Relaxed structures: amorphous Nb58Bi42 oxide

A learned potential made each cell by melting and quenching, and DFT then relaxed it at 0 K.

A cell of the glass, with its volume free (Bi14Nb18O66), relaxed in r2SCAN+rVV10:
98
Lattice="11.3181 0 0 0 11.3181 0 0 0 11.3181" pbc="T T T"
O 8.04 6.341 0.253
O 2.321 1.961 0.442
O 5.286 2.591 0.448
O 11.022 3.845 0.366
O 2.65 9.3 0.556
O 10.9 7.447 0.843
Nb 5.907 0.795 0.958
Bi 5.954 6.507 0.978
O 7.755 1.621 1.062
Nb 10.195 5.608 1.134
Bi 2.131 6.702 1.299
O 7.024 10.472 1.307
Nb 9.158 0.357 1.383
O 3.045 4.333 1.357
O 10.806 1.114 1.778
O 9.417 9.562 1.775
Bi 0.933 2.939 1.905
O 9.064 4.253 2.124
O 0.511 5.403 2.114
O 6.294 4.878 2.339
Bi 1.788 10.733 2.287
O 5.158 0.809 2.614
O 3.958 6.547 2.575
O 6.64 7.878 2.566
O 1.264 8.219 2.617
Nb 10.53 8.249 2.593
O 9.471 6.719 2.714
Nb 7.465 9.518 2.911
O 8.546 0.078 3.291
O 2.279 1.325 3.338
Bi 4.455 4.458 3.419
Nb 7.889 4.113 3.595
O 0.094 10.067 3.654
O 2.826 9.818 3.972
O 6.427 2.964 4.146
O 8.932 8.913 4.178
O 6.26 10.05 4.181
O 1.229 3.627 4.445
Bi 4.626 7.888 4.435
O 11.152 7.638 4.548
O 7.777 5.563 4.637
Bi 5.691 0.889 4.791
Nb 1.476 8.669 4.775
Nb 1.971 2.096 5.022
O 9.056 3.199 4.965
Bi 9.88 10.868 5.027
O 4.971 5.804 5.072
O 2.581 7.245 5.059
O 3.893 2.451 5.499
O 0.702 0.913 5.668
Bi 9.237 7.367 5.72
O 7.74 0.792 5.842
O 7.002 7.698 6.448
Nb 8.582 2.262 6.543
O 4.495 8.836 6.548
O 1.08 9.392 6.496
Bi 0.988 5.233 6.653
Bi 6.417 5.45 6.718
O 9.673 9.218 6.776
O 2.013 2.877 7.15
O 4.651 0.878 7.332
O 11.095 6.959 7.264
O 9.962 1.478 7.453
Nb 3.829 2.632 7.562
O 7.232 3.06 7.56
O 4.689 4.247 7.748
Nb 5.867 8.598 7.703
O 2.467 6.021 7.914
O 6.382 10.435 7.927
O 10.964 4.292 8.017
Nb 0.051 8.674 8.013
Bi 0.781 0.857 8.103
O 5.284 6.717 8.243
O 8.061 5.687 8.555
O 10.951 10.488 8.706
Nb 5.028 0.049 9.102
Bi 8.752 10.276 9.103
Nb 3.818 5.785 9.203
O 1.513 8.505 9.194
O 2.93 10.944 9.226
O 4.141 2.065 9.397
O 7.384 8.287 9.381
O 9.92 8.284 9.364
O 4.828 9.318 9.404
O 0.343 2.14 9.745
O 6.592 0.965 9.799
O 8.952 2.94 9.84
Bi 6.835 3.144 9.82
Nb 10.619 3.661 9.756
O 2.633 4.263 9.826
Nb 8.604 6.866 9.799
Nb 3.004 9.25 10.098
O 3.518 7.231 10.342
O 10.186 5.663 10.409
O 4.99 4.88 10.518
O 9.354 11.068 10.964
O 4.715 11.216 11.137
Nb 3.528 3.238 11.181

A cell of the glass, with its volume free (Bi14Nb18O66), relaxed in r2SCAN+rVV10:
98
Lattice="11.3428 0 0 0 11.3428 0 0 0 11.3428" pbc="T T T"
Nb 5.258 7.456 0.085
O 6.103 9.233 0.149
O 1.33 10.085 0.401
O 0.436 3.368 0.516
O 3.309 4.06 0.585
O 8.334 4.189 0.63
O 6.4 2.029 0.727
O 1.09 6.645 0.8
O 6.859 6.68 0.917
Nb 2.076 2.59 1.149
Nb 5.139 3.404 1.125
Nb 8.74 5.983 1.063
O 3.899 8.717 1.076
O 9.566 8.206 1.396
Nb 4.792 10.424 1.356
Nb 2.616 7.149 1.713
Bi 8.934 10.216 1.666
Bi 9.891 3.053 1.846
O 4.601 6.46 1.806
O 3.957 2.103 1.942
O 1.45 1.016 2.099
O 10.178 5.275 2.134
Nb 1.413 10.417 2.158
O 6.294 10.958 2.382
O 5.964 4.309 2.488
O 1.821 8.551 2.639
O 10.855 10.445 2.607
O 3.416 10.763 2.618
O 8.185 1.524 3.008
O 1.614 3.389 3.036
O 8.005 6.193 3.042
Nb 6.121 6.464 3.06
O 2.547 6.019 3.285
O 6 8.267 3.522
O 8.45 10.238 3.774
Nb 7.093 0.432 3.962
Bi 3.233 1.375 4.145
O 9.871 3.445 4.083
O 3.993 3.714 4.264
O 5.455 1.437 4.372
Nb 2.243 4.526 4.369
Bi 9.766 5.604 4.524
O 1.455 10.419 4.555
O 5.776 5.905 4.8
Bi 10.429 10.144 4.883
O 10.532 0.931 4.983
Bi 6.009 3.682 4.982
O 0.54 5.123 5.119
Nb 9.494 2.326 5.624
O 6.418 10.566 5.557
O 7.821 1.529 5.654
O 8.903 7.946 5.727
Bi 6.079 8.492 5.707
O 2.262 2.751 5.845
O 1.245 7.915 5.846
O 3.928 8.588 5.814
Nb 2.45 9.694 5.993
O 3.566 11.302 6.037
O 8.635 4.292 6.05
O 2.658 5.234 6.37
Nb 1.1 6.355 6.774
O 5.018 3.432 6.913
O 10.479 6.02 7.047
Bi 5.42 0.675 7.065
O 9.867 10.722 7.157
O 10.093 2.711 7.411
Nb 3.05 3.318 7.464
Nb 9.052 7.715 7.523
O 1.559 9.823 7.647
Nb 9.321 4.546 7.983
O 8.127 6.142 8.06
O 7.708 8.871 8.103
O 3.612 1.621 8.279
O 10.68 8.306 8.347
O 1.508 3.431 8.542
O 1.557 6.663 8.526
Nb 11.01 10.291 8.477
O 5.199 10.384 8.476
Bi 5.833 5.068 8.726
O 0.717 0.493 8.857
O 3.71 4.697 8.852
O 7.882 3.728 8.997
O 6.869 1.208 9.343
O 10.56 4.544 9.318
Bi 2.862 0.046 9.585
Bi 6.971 10.269 9.616
Bi 11.303 2.433 9.717
O 5.671 7.054 9.699
O 10.102 10.149 10.123
Bi 2.089 5.299 10.164
Nb 7.469 2.51 10.525
O 5.853 4.031 10.68
O 2.147 1.684 10.829
O 9.416 6.575 10.771
O 9.104 1.845 11.028
Bi 10.951 8.071 11.01
O 3.392 6.827 11.062
O 4.457 0.099 11.257

A cell of the glass, with its volume free (Bi14Nb18O66), relaxed in r2SCAN+rVV10:
98
Lattice="11.5659 0 0 0 11.5659 0 0 0 11.5659" pbc="T T T"
O 6.868 0.174 0.117
O 3.637 2.18 0.207
Nb 5.758 10.321 0.183
Nb 0.326 10.19 0.301
O 1.44 5.922 0.402
Bi 0.412 3.924 0.452
Bi 6.944 7.276 0.512
O 0.55 8.268 0.525
O 1.663 11.462 0.46
Nb 3.297 6.524 0.791
Bi 9.042 0.65 0.92
Nb 5.061 3.468 1.025
O 10.254 4.709 1.418
O 3.674 4.749 1.479
O 6.411 4.76 1.464
O 10.826 1.862 1.638
O 6.16 8.912 1.617
O 4.436 10.738 1.59
O 8.059 2.579 1.659
Nb 8.385 4.501 1.757
Bi 3.005 0.76 1.901
O 3.487 7.654 2.174
O 11.386 10.091 2.206
O 5.418 2.239 2.295
O 8.296 6.311 2.34
O 0.973 3.572 2.615
Bi 10.434 7.096 2.67
Nb 11.495 2.041 3.415
Bi 4.557 9.315 3.362
O 0.915 0.549 3.518
O 2.553 10.122 3.485
Bi 7.241 1.895 3.696
O 8.245 3.977 3.696
O 9.206 8.566 3.673
O 0.554 8.008 3.81
O 3.249 2.489 3.905
Nb 0.727 9.839 3.857
O 7.93 11.091 3.865
O 4.923 0.095 4.313
O 9.903 1.672 4.448
Bi 2.209 4.31 4.366
O 10.364 5.978 4.525
Nb 8.92 9.939 4.858
O 10.804 10.368 5.003
O 5.642 2.789 5.075
O 0.785 2.926 5.087
Nb 4.172 1.463 5.196
O 3.957 7.812 5.183
Bi 8.666 5.104 5.441
O 2.548 0.682 5.93
O 1.389 8.986 5.997
O 7.91 2.477 6.101
O 10.08 3.768 6.304
O 8.066 8.888 6.254
Nb 9.604 1.512 6.403
O 1.645 6.132 6.373
O 2.853 3.55 6.5
Bi 11.28 7.29 6.487
Nb 2.854 7.778 6.574
O 8.847 11.425 6.596
O 11.507 1.08 6.732
Nb 1.583 1.969 6.898
Nb 6.232 2.879 7.008
O 4.738 1.623 7.152
O 5.946 4.57 7.285
O 3.346 9.185 7.823
O 10.466 9.236 7.796
O 10.245 5.844 7.934
O 3.701 6.458 7.884
O 0.843 3.629 7.964
Bi 0.932 10.084 7.981
Nb 2.603 4.913 8.116
Nb 10.565 3.841 8.225
Bi 8.465 9.54 8.226
O 9.761 2.114 8.262
O 1.027 7.879 8.322
O 2.141 1.329 8.598
O 6.856 2.108 8.718
O 8.419 4.343 8.705
O 8.217 7.403 9.064
O 3.575 3.765 9.193
O 1.51 5.694 9.4
Bi 4.538 8.359 9.453
Bi 4.035 1.671 9.584
Nb 9.189 5.984 9.683
Nb 7.723 3.11 10.066
O 10.632 4.305 10.06
O 0.919 9.498 10.096
Nb 0.928 7.449 10.314
O 4.443 10.376 10.364
O 10.605 6.947 10.456
O 2.871 7.711 10.721
O 6.65 8.976 10.652
O 8.928 1.965 10.8
O 6.019 3.192 10.919
O 8.22 4.949 11.136
O 10.307 10.868 11.21
O 4.991 6.636 11.457
